Relaxed structures: Pnnm FeAs2(101) on Pnma SrZrO3(010)

1 cell of FeAs2(101) on 1 of SrZrO3(010), with [010] along [001]; the film is strained by −2.5% and −2.9% in the plane and +0.8% along its normal. The learned potential PET-MAD placed the film on the substrate, for up to three pairs of terminations. DFT then relaxed up to 6 Å on each side of the interface, with the rest of the substrate held and the rest of the film rigid, and the same atoms of each slab alone.

The interface (36 As, 18 Fe, 30 O, 10 Sr and 10 Zr atoms), relaxed in r2SCAN+rVV10:
104
Lattice="5.782 0 0 0 5.8258 0 0 0 56" pbc="T T F"
O 3.272 2.736 7.203
O 5.402 5.648 7.202
Sr 3.007 0.238 7.347
Sr 5.671 3.154 7.351
O 1.163 1.737 8.949
O 1.73 4.651 8.948
Zr 0.014 0.02 9.203
Zr 2.879 2.931 9.203
O 4.058 1.171 9.504
O 4.616 4.085 9.505
O 0.414 0.118 11.299
Sr 5.761 2.729 11.314
O 2.478 3.032 11.3
Sr 2.914 5.641 11.313
O 4.118 1.238 13.025
O 4.555 4.151 13.025
Zr 0 0 13.338
Zr 2.891 2.913 13.338
O 1.227 1.675 13.651
O 1.664 4.588 13.651
Sr 2.855 0.178 15.389
O 3.312 2.806 15.389
Sr 0.036 3.091 15.389
O 5.361 5.718 15.389
O 1.227 1.675 17.126
O 1.664 4.588 17.126
Zr 0 0 17.439
Zr 2.891 2.913 17.439
O 4.118 1.238 17.752
O 4.555 4.151 17.752
O 0.42 0.107 19.49
Sr 5.746 2.735 19.49
O 2.47 3.02 19.49
Sr 2.927 5.648 19.49
O 4.16 1.272 21.218
O 4.513 4.185 21.218
Zr 2.886 2.881 21.534
Zr 0.005 5.794 21.534
O 1.287 1.608 21.829
O 1.604 4.521 21.829
O 5.355 0.056 23.594
Sr 0.007 2.898 23.559
O 3.319 2.969 23.594
Sr 2.885 5.811 23.559
O 1.597 1.393 25.164
O 1.295 4.305 25.163
Zr 0.098 0.044 25.604
Zr 2.794 2.958 25.604
O 4.727 1.96 25.765
O 3.947 4.873 25.767
As 4.925 2.049 27.694
As 3.75 4.962 27.696
Fe 5.75 0.013 28.34
Fe 2.927 2.925 28.343
As 2.079 0.863 28.371
As 0.815 3.776 28.367
As 4.957 0.653 30.312
As 3.722 3.565 30.314
Fe 2.881 1.432 30.761
Fe 0.016 4.346 30.761
As 0.816 2.29 31.185
As 2.08 5.202 31.186
As 3.692 2.205 32.816
As 4.99 5.124 32.816
Fe 2.894 0.091 33.28
Fe 0.003 3.006 33.281
As 0.803 0.898 33.736
As 2.099 3.803 33.738
As 3.692 0.866 35.35
As 4.99 3.785 35.349
Fe 0.003 1.667 35.815
Fe 2.894 4.577 35.813
As 2.099 2.463 36.272
As 0.803 5.384 36.27
As 4.99 2.446 37.883
As 3.692 5.352 37.883
Fe 0.003 0.328 38.348
Fe 2.894 3.238 38.347
As 2.099 1.124 38.806
As 0.803 4.045 38.803
As 4.99 1.106 40.417
As 3.692 4.013 40.417
Fe 2.894 1.899 40.88
Fe 0.003 4.814 40.882
As 0.803 2.706 41.337
As 2.099 5.611 41.339
As 3.692 2.674 42.95
As 4.99 5.593 42.95
Fe 2.894 0.56 43.414
Fe 0.003 3.475 43.415
As 0.803 1.367 43.871
As 2.099 4.271 43.873
As 3.704 1.297 45.502
As 4.979 4.213 45.504
Fe 5.779 2.131 45.915
Fe 2.905 5.041 45.916
As 0.805 0.01 46.379
As 2.099 2.919 46.381
As 4.975 2.785 48.23
As 3.712 5.697 48.23
Fe 0.056 0.705 48.392
Fe 2.851 3.618 48.392
As 2.066 1.564 48.864
As 0.841 4.481 48.865

The strained slab of Pnnm FeAs2(101) alone (36 As and 18 Fe atoms), relaxed in r2SCAN+rVV10:
54
Lattice="5.782 0 0 0 5.8258 0 0 0 34.56" pbc="T T F"
As 4.967 2.019 6.71
As 3.717 4.931 6.712
Fe 2.962 2.88 7.242
Fe 5.721 5.794 7.242
As 2.085 0.794 7.481
As 0.817 3.707 7.48
As 4.983 0.692 9.239
As 3.7 3.604 9.24
Fe 2.883 1.472 9.685
Fe 0.018 4.386 9.685
As 0.804 2.297 10.134
As 2.098 5.209 10.135
As 3.693 2.254 11.753
As 4.991 5.174 11.752
Fe 2.896 0.14 12.216
Fe 0.005 3.056 12.218
As 0.805 0.947 12.673
As 2.1 3.852 12.675
As 3.693 0.915 14.286
As 4.991 3.834 14.286
Fe 2.896 4.627 14.75
Fe 0.005 1.716 14.751
As 2.1 2.513 15.209
As 0.805 5.434 15.207
As 4.991 2.495 16.82
As 3.693 5.402 16.82
Fe 0.005 0.377 17.285
Fe 2.896 3.288 17.284
As 2.1 1.173 17.742
As 0.805 4.095 17.74
As 4.991 1.156 19.353
As 3.693 4.062 19.353
Fe 2.896 1.948 19.817
Fe 0.005 4.864 19.818
As 0.805 2.755 20.274
As 2.1 5.66 20.276
As 3.693 2.723 21.887
As 4.991 5.642 21.887
Fe 2.896 0.609 22.351
Fe 0.005 3.524 22.352
As 0.805 1.416 22.807
As 2.1 4.321 22.809
As 3.705 1.347 24.439
As 4.981 4.262 24.44
Fe 5.781 2.18 24.852
Fe 2.906 5.091 24.852
As 0.806 0.059 25.316
As 2.1 2.969 25.317
As 4.976 2.834 27.167
As 3.713 5.746 27.167
Fe 0.058 0.755 27.328
Fe 2.853 3.667 27.328
As 2.067 1.614 27.8
As 0.843 4.53 27.802

The interface (36 As, 18 Fe, 30 O, 10 Sr and 10 Zr atoms), relaxed in r2SCAN+rVV10:
104
Lattice="5.782 0 0 0 5.8258 0 0 0 56" pbc="T T F"
O 4.189 1.306 7.015
O 4.484 4.22 7.009
Zr 5.714 0.023 7.287
Zr 2.957 2.938 7.287
O 1.35 1.535 7.51
O 1.542 4.449 7.512
Sr 2.829 0.134 9.13
Sr 0.061 3.045 9.129
O 3.302 2.832 9.241
O 5.373 5.742 9.241
O 1.225 1.672 10.967
O 1.665 4.585 10.969
Zr 2.884 2.901 11.299
Zr 0.005 5.813 11.299
O 4.118 1.238 11.598
O 4.555 4.151 11.598
O 0.42 0.107 13.336
Sr 5.746 2.735 13.336
O 2.47 3.02 13.336
Sr 2.927 5.648 13.336
O 4.118 1.238 15.073
O 4.555 4.151 15.073
Zr 0 0 15.386
Zr 2.891 2.913 15.386
O 1.227 1.675 15.699
O 1.664 4.588 15.699
Sr 2.855 0.178 17.437
O 3.312 2.806 17.437
Sr 0.036 3.091 17.437
O 5.361 5.718 17.437
O 1.227 1.675 19.175
O 1.664 4.588 19.175
Zr 0 0 19.488
Zr 2.891 2.913 19.488
O 4.118 1.238 19.801
O 4.555 4.151 19.801
O 0.416 0.104 21.536
Sr 5.758 2.733 21.519
O 2.475 3.017 21.535
Sr 2.915 5.646 21.519
O 4.111 1.223 23.266
O 4.561 4.137 23.266
Zr 5.769 0.005 23.6
Zr 2.903 2.918 23.6
O 1.243 1.651 23.874
O 1.646 4.564 23.875
Sr 2.87 0.196 25.488
Sr 0.02 3.109 25.488
O 3.316 2.792 25.631
O 5.356 5.705 25.633
As 3.671 2.559 27.827
As 5.003 5.472 27.824
Fe 2.967 0.497 28.416
Fe 5.708 3.41 28.415
As 0.839 1.343 28.572
As 2.053 4.256 28.571
As 3.71 1.167 30.408
As 4.964 4.08 30.407
Fe 0.012 1.947 30.865
Fe 2.88 4.86 30.864
As 2.086 2.788 31.301
As 0.806 5.702 31.3
As 4.987 2.733 32.922
As 3.689 5.64 32.922
Fe 0.001 0.616 33.387
Fe 2.892 3.526 33.385
As 2.096 1.412 33.844
As 0.801 4.333 33.842
As 4.987 1.394 35.455
As 3.689 4.301 35.456
Fe 2.892 2.187 35.919
Fe 0.001 5.102 35.92
As 2.096 0.072 36.378
As 0.801 2.993 36.376
As 4.987 0.055 37.989
As 3.689 2.961 37.989
Fe 2.892 0.847 38.453
Fe 0.001 3.763 38.454
As 0.801 1.654 38.909
As 2.096 4.559 38.911
As 3.689 1.622 40.523
As 4.987 4.541 40.523
Fe 0.001 2.423 40.988
Fe 2.892 5.334 40.986
As 0.801 0.315 41.443
As 2.096 3.22 41.445
As 3.689 0.283 43.056
As 4.987 3.202 43.056
Fe 0.001 1.084 43.521
Fe 2.892 3.994 43.52
As 2.096 1.88 43.979
As 0.801 4.801 43.977
As 4.977 1.822 45.609
As 3.701 4.732 45.608
Fe 2.902 2.651 46.022
Fe 5.777 5.566 46.021
As 2.096 0.528 46.486
As 0.802 3.445 46.485
As 4.972 0.394 48.336
As 3.709 3.306 48.336
Fe 2.848 1.227 48.497
Fe 0.054 4.14 48.497
As 0.839 2.09 48.971
As 2.063 4.999 48.969
